Relaxed crystal structures

K4Ge(P2S6)2 (C2/c), relaxed in r2SCAN+rVV10:
{"group": "C2/c", "cell": {"a": 11.996, "b": 7.767, "c": 23.18, "beta": 99.82}, "sites": [["K", "8f", 0.0969, 0.0874, 0.1855], ["K", "8f", 0.1845, 0.477, 0.5452], ["Ge", "4e", 0, 0.54, 0.25], ["P", "8f", 0.0963, 0.2849, 0.8747], ["P", "8f", 0.1493, 0.4366, 0.384], ["S", "8f", 0.0408, 0.3002, 0.4201], ["S", "8f", 0.0677, 0.3237, 0.6789], ["S", "8f", 0.079, 0.2065, 0.9529], ["S", "8f", 0.1442, 0.3737, 0.2919], ["S", "8f", 0.1915, 0.1493, 0.8287], ["S", "8f", 0.1907, 0.0691, 0.5777]]}

NaGe3P3 (Pmc21), relaxed in r2SCAN+rVV10:
{"group": "Pmc2_1", "cell": {"a": 3.619, "b": 8.317, "c": 10.356}, "sites": [["Na", "2a", 0, 0.3656, 0.512], ["Ge", "2b", 0.5, 0.186, 0.0983], ["Ge", "2a", 0, 1.0007, 0.864], ["Ge", "2a", 0, 0.2952, 0.7953], ["P", "2a", 0, 0.2327, 0.2347], ["P", "2b", 0.5, 0.9329, 0.0025], ["P", "2b", 0.5, 0.3736, 0.9329]]}

Na2Ge3P3 (C2/m), relaxed in r2SCAN+rVV10:
{"group": "C2/m", "cell": {"a": 17.464, "b": 3.605, "c": 11.281, "beta": 92.72}, "sites": [["Na", "4i", 0.8322, 0, 0.1386], ["Na", "4i", 0.1537, 0, 0.5345], ["Ge", "4i", 0.6725, 0, 0.2636], ["Ge", "4i", 0.043, 0, 0.0892], ["Ge", "4i", -0.0115, 0, 0.295], ["P", "4i", 0.2526, 0, 0.305], ["P", "4i", 0.6275, 0, 0.0627], ["P", "4i", 0.5632, 0, 0.3738]]}

KGe3P3 (Pmc21), relaxed in r2SCAN+rVV10:
{"group": "Pmc2_1", "cell": {"a": 3.638, "b": 9.093, "c": 10.633}, "sites": [["K", "2a", 0, 0.381, 0.508], ["Ge", "2b", 0.5, 0.1614, 0.0978], ["Ge", "2a", 0, -0.0039, 0.8673], ["Ge", "2a", 0, 0.265, 0.8048], ["P", "2a", 0, 0.2074, 0.2297], ["P", "2b", 0.5, 0.9314, 0.0005], ["P", "2b", 0.5, 0.3346, 0.9384]]}

KGe2SiP3 (Pmc21), relaxed in r2SCAN+rVV10:
{"group": "Pmc2_1", "cell": {"a": 3.603, "b": 9.119, "c": 10.455}, "sites": [["K", "2a", 0, 0.3769, 0.508], ["Si", "2b", 0.5, 0.16, 0.1015], ["Ge", "2a", 0, 1.0013, 0.8711], ["Ge", "2a", 0, 0.2701, 0.8116], ["P", "2a", 0, 0.2007, 0.2294], ["P", "2b", 0.5, 0.9374, 0.0078], ["P", "2b", 0.5, 0.3338, 0.9511]]}

CsGe2SiP3 (Pmc21), relaxed in r2SCAN+rVV10:
{"group": "Pmc2_1", "cell": {"a": 3.626, "b": 9.861, "c": 10.624}, "sites": [["Cs", "2a", 0, 0.3884, 0.506], ["Si", "2b", 0.5, 0.1418, 0.1042], ["Ge", "2a", 0, 0.9999, 0.876], ["Ge", "2a", 0, 0.2495, 0.8223], ["P", "2a", 0, 0.1801, 0.2292], ["P", "2b", 0.5, 0.9377, 0.0086], ["P", "2b", 0.5, 0.306, 0.9599]]}

KGe5P7 (Pmc21), relaxed in r2SCAN+rVV10:
{"group": "Pmc2_1", "cell": {"a": 7.102, "b": 9.097, "c": 10.492}, "sites": [["K", "2a", 0, 0.3984, 0.508], ["Ge", "4c", 0.2511, 0.158, 0.0971], ["Ge", "2a", 0, 0.9794, 0.8701], ["Ge", "2b", 0.5, 0.9781, 0.8769], ["Ge", "2a", 0, 0.2405, 0.7917], ["P", "2b", 0.5, 0.2353, 0.8137], ["P", "2a", 0, 0.2218, 0.2267], ["P", "2b", 0.5, 0.2154, 0.2311], ["P", "4c", 0.2486, 0.9217, 0.0109], ["P", "4c", 0.2592, 0.3208, 0.9259]]}

KGe5As3P4 (Pmc21), relaxed in r2SCAN+rVV10:
{"group": "Pmc2_1", "cell": {"a": 7.245, "b": 9.34, "c": 10.511}, "sites": [["K", "2a", 0, 0.3809, 0.508], ["Ge", "4c", 0.2515, 0.1573, 0.1047], ["Ge", "2a", 0, 0.9878, 0.8757], ["Ge", "2b", 0.5, 0.9812, 0.8812], ["Ge", "2a", 0, 0.2404, 0.7944], ["As", "2b", 0.5, 0.2369, 0.8021], ["P", "2a", 0, 0.21, 0.2347], ["P", "2b", 0.5, 0.2099, 0.238], ["P", "4c", 0.2488, 0.9298, 0.0141], ["As", "4c", 0.252, 0.3322, 0.9333]]}

KGe5As5P2 (Pmc21), relaxed in r2SCAN+rVV10:
{"group": "Pmc2_1", "cell": {"a": 7.352, "b": 9.357, "c": 10.534}, "sites": [["K", "2a", 0, 0.3935, 0.508], ["Ge", "4c", 0.2513, 0.1601, 0.1033], ["Ge", "2a", 0, 0.9797, 0.8727], ["Ge", "2b", 0.5, 0.9756, 0.8771], ["Ge", "2a", 0, 0.2318, 0.7898], ["As", "2b", 0.5, 0.2305, 0.7981], ["P", "2a", 0, 0.217, 0.2311], ["P", "2b", 0.5, 0.215, 0.2341], ["As", "4c", 0.2496, 0.9182, 0.0187], ["As", "4c", 0.2517, 0.3267, 0.926]]}

KGe7As8P3 (Pmc21), relaxed in r2SCAN+rVV10:
{"group": "Pmc2_1", "cell": {"a": 11.033, "b": 9.088, "c": 10.468}, "sites": [["K", "2a", 0, 0.3992, 0.508], ["Ge", "4c", 0.1686, 0.1635, 0.0982], ["Ge", "2b", 0.5, 0.1656, 0.0983], ["Ge", "2a", 0, 0.9743, 0.8696], ["Ge", "4c", 0.3346, 0.9678, 0.874], ["Ge", "2a", 0, 0.2318, 0.7836], ["As", "4c", 0.3352, 0.2275, 0.7898], ["P", "2a", 0, 0.2257, 0.2243], ["P", "4c", 0.3337, 0.2269, 0.2282], ["As", "4c", 0.1668, 0.9126, 0.0165], ["As", "2b", 0.5, 0.9131, 0.0199], ["As", "4c", 0.1708, 0.3309, 0.9171], ["As", "2b", 0.5, 0.3374, 0.9167]]}

KGe5As5P2 (P21/c), relaxed in r2SCAN+rVV10:
{"group": "P2_1/c", "cell": {"a": 7.365, "b": 18.309, "c": 10.08, "beta": 89.93}, "sites": [["K", "4e", 0.1405, 0.96, 0.1952], ["Ge", "4e", 0.1226, 0.8399, 0.8044], ["Ge", "4e", 0.624, 0.8391, 0.8022], ["Ge", "4e", 0.8716, 0.741, 0.5725], ["Ge", "4e", 0.3745, 0.7405, 0.5784], ["Ge", "4e", 0.8733, 0.8691, 0.4697], ["As", "4e", 0.3718, 0.8701, 0.4873], ["P", "4e", 0.873, 0.8664, 0.9412], ["P", "4e", 0.3734, 0.8632, 0.9414], ["As", "4e", 0.1212, 0.7154, 0.7264], ["As", "4e", 0.6248, 0.7125, 0.7284], ["As", "4e", 0.1207, 0.9222, 0.6153], ["As", "4e", 0.6242, 0.922, 0.6125]]}

KGe5As5P2 (C2/m), relaxed in r2SCAN+rVV10:
{"group": "C2/m", "cell": {"a": 34.037, "b": 3.724, "c": 9.902, "beta": 95.24}, "sites": [["K", "4i", 0.2245, 0, 0.7499], ["Ge", "4i", 0.1624, 0, 0.1357], ["Ge", "4i", 0.6086, 0, 0.3436], ["Ge", "4i", 0.6795, 0, 0.4607], ["Ge", "4i", 0.0599, 0, 0.6049], ["Ge", "4i", 0.6178, 0, 0.8489], ["P", "4i", 0.6759, 0, -0.002], ["P", "4i", 0.2036, 0, 0.3347], ["As", "4i", 0.094, 0, 0.1842], ["As", "4i", 0.5503, 0, 0.9331], ["As", "4i", 0.5458, 0, 0.4506], ["As", "4i", 0.1282, 0, 0.697], ["As", "4i", 0.0185, 0, 0.795]]}
